Relaxed structures from a DFT study of these cases:
- MoCl5 adsorbed on a full inhibitor layer of 3-hexyne (bound by hexyne + H* → C6H11*; 2.7 per nm²) on amorphous MoO3 with 4.1 OH per nm² (a model of molybdenum's native oxide)
- the reaction MoCl5 → MoCl4* + Cl* at a full inhibitor layer of 3-hexyne (bound by hexyne + H* → C6H11*; 2.7 per nm²) on amorphous MoO3 with 4.1 OH per nm² (a model of molybdenum's native oxide)
- the reaction O-H* + MoCl5 → O-MoCl4* + HCl at a full inhibitor layer of 3-hexyne (bound by hexyne + H* → C6H11*; 2.7 per nm²) on amorphous MoO3 with 4.1 OH per nm² (a model of molybdenum's native oxide)
- the reaction O-[C6H11]* + MoCl5 → O-MoCl4* + [C6H11]Cl at a full inhibitor layer of 3-hexyne (bound by hexyne + H* → C6H11*; 2.7 per nm²) on amorphous MoO3 with 4.1 OH per nm² (a model of molybdenum's native oxide)
- MoCl5 adsorbed on a full inhibitor layer of 3-hexyne (bound by hexyne + H* → C6H11*; 2.7 per nm²), less one molecule per cell, on amorphous MoO3 with 4.1 OH per nm² (a model of molybdenum's native oxide)
- the reaction MoCl5 → MoCl4* + Cl* at a full inhibitor layer of 3-hexyne (bound by hexyne + H* → C6H11*; 2.7 per nm²), less one molecule per cell, on amorphous MoO3 with 4.1 OH per nm² (a model of molybdenum's native oxide)
- the reaction O-H* + MoCl5 → O-MoCl4* + HCl at a full inhibitor layer of 3-hexyne (bound by hexyne + H* → C6H11*; 2.7 per nm²), less one molecule per cell, on amorphous MoO3 with 4.1 OH per nm² (a model of molybdenum's native oxide)
- the reaction O-[C6H11]* + MoCl5 → O-MoCl4* + [C6H11]Cl at a full inhibitor layer of 3-hexyne (bound by hexyne + H* → C6H11*; 2.7 per nm²), less one molecule per cell, on amorphous MoO3 with 4.1 OH per nm² (a model of molybdenum's native oxide)

They can include metastable forms and reference structures, such as a clean host or a free molecule. Learned potentials proposed many of the starting structures, and made any amorphous part.

A slab (C18Cl4H35Mo25O75, net moment 1 μB), relaxed in r2SCAN+rVV10 with the first 43 atoms held:
157
Lattice="13 0 0 -6.5 11.2583 0 0 0 32.5" pbc="T T F"
O -2.151 4.494 6
O -0.95 9.185 7.229
O 8.567 1.091 7.396
Mo -2.117 4.834 7.626
O -1.539 6.527 7.747
O 6.435 5.624 7.984
O 9.152 5.327 8.115
O -0.499 4.087 8.322
O 10.257 3.019 8.43
O 5.813 8.746 8.506
O 2.169 2.164 8.592
O 3.189 4.625 8.637
Mo -1.074 8.255 8.609
O 0.763 7.199 8.722
Mo 8.963 1.84 8.828
O 2.924 8.847 8.979
O 7.749 3.328 9.081
Mo 7.602 5.463 9.164
O -2.623 8.65 9.317
O 4.824 2.537 9.488
Mo 2.947 3.269 9.6
O 0.022 9.267 9.84
O 9.829 0.616 9.915
O -0.38 1.605 9.937
O 7.693 7.056 9.885
Mo 1.635 8.255 9.87
Mo -0.291 3.282 9.985
O -5.095 9.765 10.029
O 7.378 1.193 10.089
Mo 6.277 8.704 10.109
O -2.503 11.09 10.23
Mo 6.331 2.698 10.397
O 1.331 3.843 10.587
O 6.424 4.612 10.554
O -1.199 6.78 10.633
O 5.244 7.024 10.683
O 5.21 9.742 10.908
Mo -3.538 9.984 10.949
O 9.081 5.018 10.977
O -1.529 3.874 11.064
O 2.178 7.141 11.236
O 3.85 4.557 11.278
O 2.118 9.838 11.312
O 3.037 2.06 11.447
Mo 9.001 0.257 11.625
O 9.058 2.457 11.726
Mo 4.914 5.753 11.88
O -2.685 8.608 12.005
O 5.98 2.448 12.051
Mo 9.665 4.045 12.29
Mo -1.493 7.241 12.254
O -4.098 10.893 12.348
O 7.231 8.266 12.37
O 10.305 0.209 12.662
O 0.18 7.727 12.773
O 7.517 0.496 12.868
O 0.855 1.984 13.049
O -2.15 5.781 12.95
Mo 2.772 1.702 13.127
O 6.123 5.072 13.053
O 3.925 6.661 13.077
Mo 1.965 7.046 13.208
O 4.543 0.776 13.547
O 11.141 3.142 13.459
O 8.622 4.42 13.639
O 1.488 5.557 13.829
O 3.283 3.116 13.876
Mo 6.246 1.135 14.005
Mo 7.11 8.374 14.098
Mo -0.526 2.278 14.251
O -1.765 8.066 14.496
O 2.22 8.155 14.495
O 5.722 9.361 14.528
O 6.536 2.831 14.635
O 6.946 6.74 14.779
O 11.92 0.761 14.909
Mo 6.644 4.732 14.899
O -4.43 9.06 14.888
O 2.226 0.771 14.965
H 2.886 9.491 14.989
O 3.327 10.317 15.342
O 6.497 0.185 15.363
O 0.091 3.23 15.524
O 5.196 4.926 15.704
H -0.762 4.65 15.874
Mo -2.613 8.229 15.964
O 10.032 3.073 16.128
O -1.444 5.328 16.086
O -3.608 6.756 16.094
O 7.854 4.693 16.216
O -2.655 10.133 16.207
Mo 4.932 10.387 16.209
H 2.415 5.649 16.342
Mo -4.313 10.981 16.38
O -6.087 10.675 16.535
Mo 9.854 4.702 16.573
H 0.963 8.334 16.552
O 4.939 8.916 17.047
O -1.382 7.919 17.262
Cl 4.982 2.417 17.436
C 2.389 5.676 17.433
C 0.915 7.702 17.433
O 10.964 0.306 17.504
H 7.784 6.709 17.584
H 3.023 7.731 17.635
O 2.536 0.763 17.74
H 8.698 1.644 17.715
O -4.344 9.05 17.658
H 1.579 5.021 17.76
H 3.331 5.26 17.798
C 2.184 7.108 17.95
C -0.301 7.413 17.917
H 2.125 10.445 18.128
H 5.336 6.548 18.163
O 9.814 4.724 18.266
C 7.246 7.323 18.296
C 7.703 8.657 18.417
C 10.594 1.162 18.497
C 9.109 1.245 18.648
H -0.978 5.565 18.662
H -0.408 1.555 18.884
H 6.819 4.68 18.871
C 1.964 11.149 18.947
C 6.077 6.726 18.957
H 2.186 7.102 19.045
H 7.388 0.01 19.075
C -0.637 6.521 19.07
Mo 3.928 1.432 19.159
C 11.569 1.777 19.18
H -5.551 10.614 19.19
H 8.877 1.964 19.434
H 6.033 9.575 19.36
C 7.124 9.6 19.423
H -2.621 7.303 19.473
Cl -2.14 10.511 19.546
C 6.41 5.376 19.605
H 0.287 6.318 19.616
H 5.609 7.408 19.667
H 2.368 10.712 19.863
H 5.51 4.93 20.025
C -1.703 7.067 20.014
Cl 2.191 2.483 20.158
H -0.945 3.556 20.203
C 11.385 2.699 20.336
H 10.372 3.102 20.358
H 7.143 5.49 20.405
H -1.36 7.97 20.522
Cl 5.487 2.11 20.727
H -1.95 6.318 20.767
C 7.575 9.216 20.842
H -4.338 9.249 20.923
H 7.241 8.214 21.115
H 7.157 9.923 21.559
H -0.276 1.6 21.654
C 11.713 2.011 21.666
H 11.017 1.19 21.853
H -1.356 2.715 22.497

A slab (C18H36Mo24O75), relaxed in r2SCAN+rVV10 with the first 43 atoms held:
153
Lattice="13 0 0 -6.5 11.2583 0 0 0 30" pbc="T T F"
O -2.151 4.494 6
O -0.95 9.185 7.229
O 8.567 1.091 7.396
Mo -2.117 4.834 7.626
O -1.539 6.527 7.747
O 6.435 5.624 7.984
O 9.152 5.327 8.115
O -0.499 4.087 8.322
O 10.257 3.019 8.43
O 5.813 8.746 8.506
O 2.169 2.164 8.592
O 3.189 4.625 8.637
Mo -1.074 8.255 8.609
O 0.763 7.199 8.722
Mo 8.963 1.84 8.828
O 2.924 8.847 8.979
O 7.749 3.328 9.081
Mo 7.602 5.463 9.164
O -2.623 8.65 9.317
O 4.824 2.537 9.488
Mo 2.947 3.269 9.6
O 0.022 9.267 9.84
O 9.829 0.616 9.915
O -0.38 1.605 9.937
O 7.693 7.056 9.885
Mo 1.635 8.255 9.87
Mo -0.291 3.282 9.985
O -5.095 9.765 10.029
O 7.378 1.193 10.089
Mo 6.277 8.704 10.109
O -2.503 11.09 10.23
Mo 6.331 2.698 10.397
O 1.331 3.843 10.587
O 6.424 4.612 10.554
O -1.199 6.78 10.633
O 5.244 7.024 10.683
O 5.21 9.742 10.908
Mo -3.538 9.984 10.949
O 9.081 5.018 10.977
O -1.529 3.874 11.064
O 2.178 7.141 11.236
O 3.85 4.557 11.278
O 2.118 9.838 11.312
O 3.039 2.047 11.45
Mo 9.021 0.253 11.627
O 9.062 2.455 11.723
Mo 4.903 5.764 11.888
O -2.727 8.575 11.963
O 5.971 2.441 12.055
Mo 9.664 4.047 12.293
Mo -1.506 7.234 12.256
O 7.149 8.291 12.386
O -4.078 10.886 12.362
O 10.317 0.199 12.676
O 0.165 7.741 12.759
O 7.53 0.508 12.85
O -2.129 5.751 12.946
O 0.826 1.965 12.984
Mo 2.736 1.688 13.127
O 6.114 5.089 13.062
O 3.929 6.693 13.079
Mo 1.98 7.159 13.215
O 11.099 3.09 13.487
O 4.558 0.768 13.608
O 8.615 4.429 13.634
O 3.254 3.099 13.878
Mo 6.285 1.189 13.984
O 1.539 5.742 14.013
Mo 7.096 8.4 14.117
Mo -0.517 2.266 14.232
O -1.843 8.089 14.377
O 2.258 8.402 14.356
O 6.571 2.867 14.626
O 5.754 9.427 14.64
O 6.922 6.762 14.797
O -4.387 9.007 14.802
O 2.151 0.758 14.917
Mo 6.655 4.776 14.914
H -2.27 10.764 14.916
O 11.99 0.804 15.032
H 2.9 9.693 15.062
O 6.564 0.254 15.351
O 0.15 3.296 15.422
O 3.346 10.469 15.496
O 5.202 4.897 15.722
O -2.479 10.393 15.796
H -0.819 4.521 15.854
Mo -2.598 8.291 15.907
O -1.473 5.216 16.108
O -3.453 6.78 16.139
O 7.868 4.753 16.231
O 9.934 3.018 16.313
Mo 4.977 10.372 16.337
H 2.9 6.939 16.354
Mo -4.308 11.085 16.448
H 0.353 6.314 16.454
Mo 9.832 4.671 16.681
O -6.036 10.671 16.697
C 0.889 7.089 16.989
O -1.157 8.179 16.998
H 2.102 4.67 17.083
O 4.869 8.883 17.105
H 0.843 10.172 17.249
C 2.322 6.82 17.279
C 0.178 8.171 17.332
H 7.68 7.224 17.407
O -3.805 9.297 17.384
H -0.115 2.08 17.486
O 11.13 0.295 17.691
O 2.571 0.937 17.65
C 2.515 5.392 17.792
H 3.572 5.165 17.92
H 2.736 7.547 17.982
C 0.621 9.423 18.018
H 6.065 5.515 18.308
C -0.725 2.201 18.376
O 9.816 4.777 18.369
C 7.79 7.676 18.386
H 8.612 0.829 18.46
C -4.467 8.775 18.502
H 1.563 9.21 18.528
H -1.301 10.322 18.453
C 11.31 1.293 18.589
H -0.213 4.222 18.653
H 5.14 6.966 18.679
H 2.013 5.255 18.752
H 8.812 2.52 18.929
C -0.412 9.988 18.988
C 5.854 6.251 19.087
C 8.905 1.491 19.277
C -0.379 3.335 19.276
H 1.722 2.783 19.441
H -5.58 11.23 19.391
C 7.139 6.951 19.523
H -0.002 10.847 19.519
C 10.341 1.208 19.723
H -0.717 9.241 19.724
H -3.338 10.155 19.655
C -4.241 9.553 19.765
H -1.21 3.579 19.938
H 5.386 5.729 19.923
H 7.844 6.198 19.898
H 10.408 0.199 20.146
H 8.212 1.345 20.107
C 0.888 3.052 20.092
C -5.423 10.454 20.139
H 6.654 9.876 20.221
H 6.938 7.628 20.357
H 10.643 1.905 20.504
H -4.05 8.843 20.575
H 1.175 3.929 20.675
H 0.721 2.222 20.78
H -5.239 10.945 21.097

A slab (C18Cl5H36Mo25O75, net moment 1 μB), relaxed in r2SCAN+rVV10 with the first 43 atoms held:
159
Lattice="13 0 0 -6.5 11.2583 0 0 0 32.5" pbc="T T F"
O -2.151 4.494 6
O -0.95 9.185 7.229
O 8.567 1.091 7.396
Mo -2.117 4.834 7.626
O -1.539 6.527 7.747
O 6.435 5.624 7.984
O 9.152 5.327 8.115
O -0.499 4.087 8.322
O 10.257 3.019 8.43
O 5.813 8.746 8.506
O 2.169 2.164 8.592
O 3.189 4.625 8.637
Mo -1.074 8.255 8.609
O 0.763 7.199 8.722
Mo 8.963 1.84 8.828
O 2.924 8.847 8.979
O 7.749 3.328 9.081
Mo 7.602 5.463 9.164
O -2.623 8.65 9.317
O 4.824 2.537 9.488
Mo 2.947 3.269 9.6
O 0.022 9.267 9.84
O 9.829 0.616 9.915
O -0.38 1.605 9.937
O 7.693 7.056 9.885
Mo 1.635 8.255 9.87
Mo -0.291 3.282 9.985
O -5.095 9.765 10.029
O 7.378 1.193 10.089
Mo 6.277 8.704 10.109
O -2.503 11.09 10.23
Mo 6.331 2.698 10.397
O 1.331 3.843 10.587
O 6.424 4.612 10.554
O -1.199 6.78 10.633
O 5.244 7.024 10.683
O 5.21 9.742 10.908
Mo -3.538 9.984 10.949
O 9.081 5.018 10.977
O -1.529 3.874 11.064
O 2.178 7.141 11.236
O 3.85 4.557 11.278
O 2.118 9.838 11.312
O 3.054 2.058 11.464
Mo 9.034 0.25 11.628
O 9.08 2.454 11.707
Mo 4.897 5.766 11.887
O -2.713 8.579 11.977
O 5.98 2.437 12.054
Mo 9.669 4.045 12.281
Mo -1.507 7.227 12.259
O 7.214 8.285 12.385
O -4.08 10.895 12.352
O 10.342 0.189 12.662
O 0.158 7.753 12.767
O 7.571 0.519 12.865
O -2.116 5.723 12.924
O 0.888 2.06 13.042
O 6.085 5.081 13.077
O 3.917 6.684 13.081
Mo 2.808 1.705 13.152
Mo 1.97 7.142 13.215
O 11.088 3.035 13.498
O 4.571 0.757 13.599
O 8.612 4.407 13.624
O 3.342 3.118 13.888
Mo 6.309 1.188 13.994
O 1.507 5.705 13.963
Mo 7.149 8.38 14.118
Mo -0.497 2.274 14.237
O -1.873 7.993 14.422
O 2.262 8.352 14.391
O 6.617 2.834 14.634
O 5.755 9.348 14.627
O 7.046 6.733 14.814
O -4.376 9.04 14.831
O 2.193 0.756 14.923
O 12.058 0.752 14.942
Mo 6.696 4.79 14.883
H -2.236 10.706 14.893
H 2.91 9.743 15.01
O 6.564 0.233 15.353
O 3.362 10.527 15.42
O -0.02 3.324 15.521
H -1.066 4.438 15.651
O 5.324 4.869 15.81
O -1.811 5.117 15.778
O -2.433 10.362 15.786
Mo -2.54 8.283 15.986
H 0.906 9.537 16.154
O 8.058 4.659 16.283
H 2.517 5.858 16.316
O -3.528 6.901 16.35
Mo 4.989 10.37 16.267
Mo -4.287 11.062 16.446
O -6.007 10.607 16.654
Mo 9.768 4.698 16.839
O 10.085 3.063 17.018
O -1.085 7.97 17.038
O 4.816 8.918 17.092
C 1.016 9.093 17.146
H 0.031 5.747 17.235
C 0.281 7.802 17.157
C 2.191 6.15 17.323
C 0.757 6.554 17.251
H 2.078 8.883 17.283
O -3.67 9.354 17.454
O 11.28 0.351 17.612
O 2.544 0.936 17.637
H 2.828 6.988 17.618
H 7.051 8.22 17.732
H -0.588 2.521 17.943
H 1.807 4.103 17.92
H -0.533 10.345 18.016
H 1.089 11.015 18.115
C 0.516 10.091 18.184
H 3.448 4.65 18.261
C 2.401 4.958 18.255
C 7.636 8.213 18.647
C -4.158 8.781 18.63
H 5.559 6.388 18.717
C 11.699 0.786 18.822
C -0.725 2.002 18.886
Cl -2.88 5.412 18.942
H 3.326 9.953 19.107
H 0.62 9.698 19.198
O 7.09 4.007 19.303
H 2.111 5.197 19.281
H 4.945 7.878 19.424
H -2.204 8.49 19.373
C 5.616 7.035 19.596
H -2.715 10.964 19.594
H 1.905 2.429 19.676
C -3.173 8.838 19.75
C 7.046 7.504 19.831
H 5.718 10.244 19.773
C 5.003 11.063 19.932
H -0.247 3.735 19.989
C 3.587 10.497 20.015
C -0.22 2.651 20.13
H 7.672 6.638 20.076
H 9.355 0.034 20.158
C -3.015 10.236 20.348
C 1.21 2.224 20.489
H 5.247 6.471 20.454
H -3.484 8.13 20.521
Cl 6.523 1.092 20.561
H 1.248 1.153 20.69
H 7.086 8.146 20.719
Mo 6.966 3.327 20.809
H -3.956 10.575 20.784
H 11.781 0.285 20.872
H 3.506 9.803 20.853
H -0.885 2.429 20.969
H -2.258 10.234 21.134
Cl 9.165 2.699 21.19
Cl 4.716 3.582 21.252
H 1.552 2.754 21.38
Cl 7.33 4.982 22.362

A slab (C18Cl5H36Mo25O75, net moment 1 μB), relaxed in r2SCAN+rVV10 with the first 43 atoms held:
159
Lattice="13 0 0 -6.5 11.2583 0 0 0 32.5" pbc="T T F"
O -2.151 4.494 6
O -0.95 9.185 7.229
O 8.567 1.091 7.396
Mo -2.117 4.834 7.626
O -1.539 6.527 7.747
O 6.435 5.624 7.984
O 9.152 5.327 8.115
O -0.499 4.087 8.322
O 10.257 3.019 8.43
O 5.813 8.746 8.506
O 2.169 2.164 8.592
O 3.189 4.625 8.637
Mo -1.074 8.255 8.609
O 0.763 7.199 8.722
Mo 8.963 1.84 8.828
O 2.924 8.847 8.979
O 7.749 3.328 9.081
Mo 7.602 5.463 9.164
O -2.623 8.65 9.317
O 4.824 2.537 9.488
Mo 2.947 3.269 9.6
O 0.022 9.267 9.84
O 9.829 0.616 9.915
O -0.38 1.605 9.937
O 7.693 7.056 9.885
Mo 1.635 8.255 9.87
Mo -0.291 3.282 9.985
O -5.095 9.765 10.029
O 7.378 1.193 10.089
Mo 6.277 8.704 10.109
O -2.503 11.09 10.23
Mo 6.331 2.698 10.397
O 1.331 3.843 10.587
O 6.424 4.612 10.554
O -1.199 6.78 10.633
O 5.244 7.024 10.683
O 5.21 9.742 10.908
Mo -3.538 9.984 10.949
O 9.081 5.018 10.977
O -1.529 3.874 11.064
O 2.178 7.141 11.236
O 3.85 4.557 11.278
O 2.118 9.838 11.312
O 3.052 2.061 11.473
Mo 9.026 0.251 11.624
O 9.075 2.457 11.7
Mo 4.897 5.765 11.892
O -2.717 8.58 11.976
O 5.972 2.432 12.052
Mo 9.676 4.041 12.272
Mo -1.506 7.234 12.255
O 7.225 8.288 12.386
O -4.075 10.894 12.355
O 10.329 0.199 12.665
O 7.552 0.514 12.841
O 0.157 7.758 12.76
O -2.121 5.739 12.93
O 0.855 2.029 13.008
O 6.07 5.073 13.094
O 3.912 6.688 13.083
Mo 2.781 1.711 13.157
Mo 1.97 7.148 13.216
O 11.081 3.043 13.495
O 4.55 0.789 13.649
O 8.613 4.415 13.609
O 3.28 3.133 13.898
Mo 6.314 1.172 14.003
O 1.498 5.716 13.968
Mo 7.154 8.382 14.118
Mo -0.513 2.252 14.225
O -1.859 8.061 14.428
O 2.227 8.363 14.395
O 6.676 2.809 14.63
O 5.722 9.311 14.605
O 7.095 6.728 14.801
O -4.375 9.059 14.837
O 12.011 0.741 14.94
O 2.116 0.776 14.927
Mo 6.773 4.775 14.87
H 2.797 9.748 15.029
H -2.277 10.838 14.955
O 6.589 0.173 15.328
O 3.289 10.527 15.407
O 0.006 3.304 15.484
H -1.002 4.515 15.587
O -1.695 5.233 15.725
O -2.49 10.461 15.835
O 5.443 4.853 15.862
Mo -2.51 8.389 15.985
O 8.187 4.661 16.238
H 2.778 6.398 16.215
Mo 4.917 10.332 16.235
O -3.416 6.95 16.388
Mo -4.386 11.075 16.448
H 0.217 6.116 16.517
O -6.084 10.545 16.615
Mo 9.889 4.781 16.801
O 10.316 3.166 16.939
C 0.862 6.852 16.981
O -1.029 8.228 17.029
O 4.739 8.876 17.048
C 2.281 6.443 17.192
H 0.864 10.071 17.222
H 1.846 4.312 17.274
C 0.314 8.034 17.288
Cl 5.129 2.068 17.455
O -3.744 9.379 17.458
O 11.256 0.298 17.61
H 7.081 8.013 17.571
O 2.341 0.955 17.657
C 2.395 5.065 17.848
H 2.831 7.185 17.773
H -0.478 2.404 17.877
H 3.438 4.749 17.893
C 0.947 9.228 17.914
H 2.011 9.016 18.029
Cl 8.141 1.425 18.127
H 5.452 6.362 18.473
C 7.574 8.099 18.535
C -4.288 8.793 18.602
C 11.918 0.628 18.756
C -0.42 1.797 18.777
H 1.999 5.079 18.865
Cl -2.895 5.432 18.948
O 6.944 4.172 18.958
H -0.703 9.951 19.122
Mo 6.49 2.601 19.208
H 4.843 7.773 19.325
C 0.321 9.599 19.258
H 3.334 10.153 19.346
C 5.515 6.918 19.411
H 5.834 9.938 19.432
H -2.786 11.021 19.429
H 1.436 2.461 19.492
H -0.162 4.399 19.605
H -2.437 8.529 19.571
C 6.948 7.36 19.686
H 0.888 10.396 19.738
C -3.416 8.968 19.801
C 5.336 10.837 19.815
C 0.42 2.324 19.883
H 7.553 6.472 19.907
H 0.3 8.741 19.934
H 5.149 6.271 20.21
C -3.234 10.426 20.225
C 3.899 10.503 20.209
C -0.093 3.667 20.411
Cl 4.56 2.791 20.466
H -4.194 10.886 20.47
H 9.886 0.122 20.608
H 6.979 7.973 20.593
H -3.832 8.381 20.621
H 0.497 1.608 20.703
H 5.904 11.165 20.686
H -1.085 3.561 20.851
H 3.881 9.717 20.966
H -2.588 10.493 21.102
Cl 7.522 1.958 21.171
H 0.585 4.063 21.17

A slab (C18H36Mo24O75), relaxed in r2SCAN+rVV10 with the first 43 atoms held:
153
Lattice="13 0 0 -6.5 11.2583 0 0 0 30" pbc="T T F"
O -2.151 4.494 6
O -0.95 9.185 7.229
O 8.567 1.091 7.396
Mo -2.117 4.834 7.626
O -1.539 6.527 7.747
O 6.435 5.624 7.984
O 9.152 5.327 8.115
O -0.499 4.087 8.322
O 10.257 3.019 8.43
O 5.813 8.746 8.506
O 2.169 2.164 8.592
O 3.189 4.625 8.637
Mo -1.074 8.255 8.609
O 0.763 7.199 8.722
Mo 8.963 1.84 8.828
O 2.924 8.847 8.979
O 7.749 3.328 9.081
Mo 7.602 5.463 9.164
O -2.623 8.65 9.317
O 4.824 2.537 9.488
Mo 2.947 3.269 9.6
O 0.022 9.267 9.84
O 9.829 0.616 9.915
O -0.38 1.605 9.937
O 7.693 7.056 9.885
Mo 1.635 8.255 9.87
Mo -0.291 3.282 9.985
O -5.095 9.765 10.029
O 7.378 1.193 10.089
Mo 6.277 8.704 10.109
O -2.503 11.09 10.23
Mo 6.331 2.698 10.397
O 1.331 3.843 10.587
O 6.424 4.612 10.554
O -1.199 6.78 10.633
O 5.244 7.024 10.683
O 5.21 9.742 10.908
Mo -3.538 9.984 10.949
O 9.081 5.018 10.977
O -1.529 3.874 11.064
O 2.178 7.141 11.236
O 3.85 4.557 11.278
O 2.118 9.838 11.312
O 3.04 2.054 11.463
Mo 9.015 0.255 11.624
O 9.057 2.458 11.721
Mo 4.905 5.762 11.886
O -2.716 8.586 11.967
O 5.969 2.442 12.055
Mo 9.666 4.047 12.291
Mo -1.504 7.238 12.256
O 7.218 8.26 12.33
O -4.085 10.893 12.356
O 10.321 0.204 12.659
O 0.174 7.729 12.762
O 7.533 0.511 12.865
O -2.139 5.757 12.929
O 0.842 2.006 13.011
Mo 2.743 1.684 13.14
O 6.113 5.091 13.066
O 3.922 6.68 13.079
Mo 1.965 7.096 13.218
O 11.104 3.086 13.482
O 4.564 0.749 13.597
O 8.628 4.425 13.642
O 3.289 3.077 13.905
O 1.509 5.634 13.917
Mo 6.277 1.208 13.98
Mo 7.128 8.388 14.058
Mo -0.525 2.254 14.242
O -1.815 8.1 14.389
O 2.222 8.264 14.448
O 5.729 9.375 14.511
O 6.549 2.894 14.614
O 6.974 6.755 14.776
O -4.399 9.046 14.764
O 2.149 0.727 14.921
O 11.987 0.738 14.94
Mo 6.664 4.795 14.921
H -2.261 10.716 14.92
H 2.819 9.658 14.983
O 3.286 10.462 15.345
O 6.553 0.31 15.37
O 0.076 3.248 15.495
H -0.884 4.622 15.619
O 5.221 4.937 15.742
O -1.579 5.299 15.79
O -2.472 10.357 15.804
Mo -2.538 8.273 15.943
O -3.534 6.86 16.142
O 7.889 4.732 16.241
Mo 4.913 10.305 16.177
H 0.857 9.66 16.287
O 10.048 3.037 16.4
H 2.636 6.298 16.42
Mo -4.358 11.013 16.43
Mo 9.847 4.707 16.619
O -6.073 10.545 16.61
O 4.789 8.816 16.944
O -1.127 8 17.06
C 0.24 7.884 17.237
H 0.063 5.826 17.267
C 0.759 6.655 17.334
C 0.937 9.197 17.274
C 2.211 6.313 17.432
H 7.139 7.851 17.436
H 1.999 9.008 17.445
O -3.75 9.267 17.395
H 1.89 4.172 17.522
O 11.194 0.224 17.579
O 2.449 0.865 17.651
H -0.795 2.442 17.863
H 2.765 7.086 17.971
H 3.489 4.678 18.062
C 2.432 4.945 18.073
H -0.667 10.4 18.103
H 5.431 6.231 18.249
O 10.006 4.973 18.281
C 0.377 10.163 18.315
H 0.937 11.099 18.295
C 7.638 7.867 18.401
C -4.249 8.593 18.513
C 11.821 0.602 18.725
C -0.654 1.838 18.756
H 2.085 4.935 19.109
C 5.586 6.673 19.236
H 4.98 7.579 19.28
H 0.439 9.742 19.322
H 3.454 9.859 19.257
H -0.467 4.495 19.414
H -2.357 8.351 19.412
H 5.957 9.957 19.371
H 1.157 2.578 19.508
H 7.628 6.04 19.472
C 7.062 6.981 19.465
H -2.825 10.816 19.491
C -3.352 8.713 19.699
C 5.354 10.787 19.763
C 0.126 2.45 19.861
H 5.213 5.971 19.984
C 3.958 10.278 20.129
C -3.238 10.14 20.239
C -0.435 3.815 20.268
H 7.204 7.424 20.454
H -3.712 8.037 20.476
H -4.218 10.527 20.528
H 3.338 11.086 20.52
H -1.455 3.724 20.644
H 5.867 11.161 20.649
H 0.175 1.788 20.728
H 4.023 9.496 20.886
H 0.184 4.271 21.043
H -2.587 10.165 21.114
